Relaxed structures: I4mm Pb2ZrTiO6(110) [perovskite (100)] on Fm-3m GeTe(100)

1 cell of Pb2ZrTiO6(110) on 2 of GeTe(100), with [1-1-1] along [001]; the film is strained by +4.6% and +1.5% in the plane and −1.9% along its normal. The learned potential PET-MAD placed the film on the substrate, for up to three pairs of terminations. DFT then relaxed up to 6 Å on each side of the interface, with the rest of the substrate held and the rest of the film rigid, and the same atoms of each slab alone.

The interface (16 Ge, 30 O, 10 Pb, 16 Te, 5 Ti and 5 Zr atoms), relaxed in r2SCAN+rVV10:
82
Lattice="4.2036 4.2036 0 -4.2036 4.2036 0 0 0 56" pbc="T T F"
Te 0.001 4.084 7.273
Te 0.001 8.287 7.273
Ge -2.101 2.269 7.445
Ge 2.103 2.268 7.445
Ge -0.004 0.091 10.108
Ge -0.004 4.295 10.108
Te -2.101 6.205 10.227
Te 2.103 6.205 10.227
Te 0 0 13.25
Ge -2.102 2.102 13.25
Ge 2.102 2.102 13.25
Te 0 4.204 13.25
Ge 0 0 16.222
Te -2.102 2.102 16.222
Te 2.102 2.102 16.222
Ge 0 4.204 16.222
Te 0 0 19.195
Ge -2.102 2.102 19.195
Ge 2.102 2.102 19.195
Te 0 4.204 19.195
Ge 0 0 22.167
Te -2.102 2.102 22.167
Te 2.102 2.102 22.167
Ge 0 4.204 22.167
Ge -2.098 2.239 25.153
Te -0.01 4.113 25.238
Te -0.007 8.323 25.247
Ge 2.116 2.232 25.257
Te 2.058 6.142 27.983
Ge 0.011 0.137 28.12
Ge -0.04 4.324 28.086
Te -2.127 6.177 28.069
O 0.104 2.052 30.965
Zr -1.88 2.271 31.043
O 2.202 4.13 31.016
O -2.079 4.249 30.968
O -0.013 6.34 31.019
Ti -1.842 6.512 31.11
Pb -3.865 4.489 32.593
O -2.111 6.234 32.892
O 2.104 6.241 33.003
Pb 0.381 4.542 33.051
Ti -1.835 2.306 34.949
O 2.041 4.227 34.916
O 0.085 6.19 34.92
O -0.003 2.089 34.966
O -2.025 4.127 34.952
Zr -1.917 6.443 34.952
Pb 0.364 4.55 36.798
O 2.082 6.202 36.825
Pb -3.839 4.55 36.998
O -2.115 6.197 36.974
O 0.082 1.981 38.869
Zr -1.915 2.246 38.871
O 2.14 4.124 38.869
O -2.155 4.233 38.873
O 0.004 6.269 38.875
Ti -1.841 6.488 38.871
Pb -3.839 4.55 40.74
O -2.121 6.202 40.767
Pb 0.364 4.55 40.94
O 2.088 6.197 40.916
O 0.004 2.065 42.817
Ti -1.841 2.284 42.813
O -2.064 4.124 42.811
O 2.049 4.233 42.815
O 0.082 6.184 42.812
Zr -1.915 6.449 42.813
Pb 0.41 4.511 44.664
O 2.086 6.206 44.708
Pb 0.304 0.396 44.816
O -2.162 6.189 44.847
O 1.898 4.11 46.643
O 0.011 1.839 46.699
Zr -1.988 2.309 46.788
Ti -1.835 6.448 46.782
O 0.003 6.423 46.803
O -2.042 4.31 46.874
Pb 0.33 0.587 48.596
O 1.888 2.281 48.606
Pb 0.677 4.313 48.625
O 2.276 5.887 48.72

The strained slab of I4mm Pb2ZrTiO6(110) [perovskite (100)] alone (30 O, 10 Pb, 5 Ti and 5 Zr atoms), relaxed in r2SCAN+rVV10:
50
Lattice="4.2036 4.2036 0 -4.2036 4.2036 0 0 0 32" pbc="T T F"
O 0.092 2 7.119
O -2.102 4.185 7.125
Zr -1.897 2.198 7.208
O 2.182 4.073 7.172
O -0.038 6.288 7.189
Ti -1.884 6.439 7.287
Pb -3.911 4.385 8.677
O -2.113 6.201 9.048
O 2.111 6.213 9.141
Pb 0.346 4.496 9.196
O -0.017 2.059 11.134
Ti -1.845 2.268 11.108
O -2.031 4.086 11.112
O 2.026 4.19 11.067
O 0.068 6.151 11.065
Zr -1.936 6.406 11.11
Pb 0.348 4.514 12.953
O 2.066 6.166 12.979
O -2.132 6.161 13.129
Pb -3.856 4.514 13.152
O 0.065 1.945 15.024
Zr -1.932 2.21 15.026
O 2.123 4.088 15.024
O -2.171 4.197 15.027
O -0.012 6.233 15.03
Ti -1.857 6.452 15.026
Pb -3.856 4.515 16.895
O -2.138 6.166 16.922
Pb 0.348 4.514 17.095
O 2.072 6.161 17.071
O -0.012 2.03 18.972
Ti -1.857 2.249 18.968
O -2.08 4.088 18.966
O 2.032 4.197 18.97
O 0.065 6.149 18.966
Zr -1.932 6.414 18.968
Pb 0.394 4.475 20.818
O 2.069 6.171 20.863
Pb 0.288 0.361 20.971
O -2.179 6.153 21.001
O 1.882 4.075 22.798
O -0.006 1.803 22.853
Zr -2.004 2.274 22.943
Ti -1.852 6.413 22.936
O -2.059 4.275 23.029
O -0.014 6.387 22.957
Pb 0.313 0.552 24.75
O 1.872 2.245 24.761
Pb 0.661 4.277 24.78
O 2.259 5.851 24.875

The interface (16 Ge, 30 O, 10 Pb, 16 Te, 5 Ti and 5 Zr atoms), relaxed in r2SCAN+rVV10:
82
Lattice="4.2036 4.2036 0 -4.2036 4.2036 0 0 0 56" pbc="T T F"
Te 0.001 4.084 7.258
Te 0.001 8.287 7.258
Ge -2.101 2.269 7.43
Ge 2.103 2.268 7.43
Ge -0.004 0.091 10.093
Ge -0.004 4.295 10.093
Te -2.101 6.205 10.212
Te 2.103 6.205 10.212
Te 0 0 13.235
Ge -2.102 2.102 13.235
Ge 2.102 2.102 13.235
Te 0 4.204 13.235
Ge 0 0 16.207
Te -2.102 2.102 16.207
Te 2.102 2.102 16.207
Ge 0 4.204 16.207
Te 0 0 19.18
Ge -2.102 2.102 19.18
Ge 2.102 2.102 19.18
Te 0 4.204 19.18
Ge 0 0 22.152
Te -2.102 2.102 22.152
Te 2.102 2.102 22.152
Ge 0 4.204 22.152
Ge -1.832 2.051 25.072
Te -4.15 4.192 25.101
Ge 2.235 2.332 25.172
Te 0.019 4.185 25.184
Ge -0.051 4.434 27.954
Te 2.098 6.211 28.037
Te -2.115 6.216 28.071
Ge 3.339 4.13 29.301
O 2.246 4.17 30.864
Pb 0.977 6.639 31.048
Pb 0.448 2.611 31.075
O -1.522 3.949 31.128
O -3.661 4.145 32.872
Ti -1.479 4.41 32.93
O -1.615 6.24 32.946
O -1.754 2.027 32.984
O 0.414 4.046 33.023
Zr 2.748 4.235 32.952
Pb 0.899 6.521 34.846
O -1.723 4.043 34.853
Pb 0.751 2.445 35.026
O 2.479 4.113 34.991
O -1.655 2.003 36.885
O -3.79 4.148 36.891
O 0.491 4.063 36.886
Zr -1.506 4.329 36.888
Ti 2.772 4.367 36.888
O -1.746 6.316 36.889
Pb 0.773 2.429 38.757
O 2.491 4.081 38.783
O -1.706 4.076 38.933
Pb 0.774 6.633 38.956
O -1.746 2.112 40.831
O -3.713 4.063 40.828
O 0.414 4.148 40.833
Zr 2.697 4.329 40.83
Ti -1.432 4.367 40.83
O -1.655 6.207 40.828
O -1.712 4.081 42.725
Pb 0.773 6.633 42.699
Pb 0.774 2.429 42.898
O 2.497 4.076 42.875
O -1.599 2.004 44.729
O -3.797 4.18 44.725
Ti 2.786 4.394 44.745
O 0.491 4.062 44.774
Zr -1.513 4.315 44.75
O -1.763 6.303 44.787
Pb 0.78 2.401 46.646
O 2.525 4.133 46.711
O -1.674 4.124 46.807
Pb 0.701 6.518 47.2
Zr 2.722 4.335 48.643
Ti -1.446 4.362 48.568
O -1.669 2.118 48.728
O -3.691 4.14 48.722
O 0.399 4.219 48.689
O -1.585 6.202 48.686

The strained slab of I4mm Pb2ZrTiO6(110) [perovskite (100)] alone (30 O, 10 Pb, 5 Ti and 5 Zr atoms), relaxed in r2SCAN+rVV10:
50
Lattice="4.2036 4.2036 0 -4.2036 4.2036 0 0 0 32" pbc="T T F"
O 2.217 4.285 7.136
Pb 0.652 2.675 7.239
O -1.388 3.876 7.243
Pb 1.133 6.516 7.253
O -3.547 4.167 8.967
O -1.464 6.212 9.037
Zr 2.859 4.213 9.058
Ti -1.439 4.366 9.062
O -1.805 2.014 9.152
O 0.441 3.919 9.206
O -1.669 4.032 10.998
Pb 0.962 6.471 11.044
O 2.513 4.117 11.133
Pb 0.799 2.453 11.178
O -1.61 1.998 13.03
O -3.745 4.143 13.036
O 0.536 4.058 13.03
Zr -1.461 4.323 13.032
Ti 2.817 4.362 13.032
O -1.701 6.31 13.034
Pb 0.818 2.424 14.901
O 2.536 4.076 14.928
O -1.662 4.071 15.078
Pb 0.818 6.628 15.101
O -1.701 2.107 16.976
O -3.668 4.058 16.973
O 0.458 4.143 16.978
Zr 2.742 4.323 16.974
Ti -1.387 4.362 16.974
O -1.61 6.201 16.972
Pb 0.818 6.628 18.843
O -1.667 4.076 18.87
Pb 0.818 2.424 19.043
O 2.542 4.071 19.02
O -1.554 1.999 20.873
O 0.536 4.056 20.919
O -3.752 4.175 20.87
Zr -1.468 4.309 20.895
Ti 2.831 4.389 20.889
O -1.718 6.298 20.932
Pb 0.825 2.396 22.791
O 2.57 4.128 22.855
O -1.629 4.119 22.952
Pb 0.745 6.513 23.345
Ti -1.401 4.357 24.712
O 0.444 4.214 24.834
Zr 2.767 4.33 24.788
O -1.54 6.197 24.83
O -1.624 2.112 24.873
O -3.647 4.135 24.867
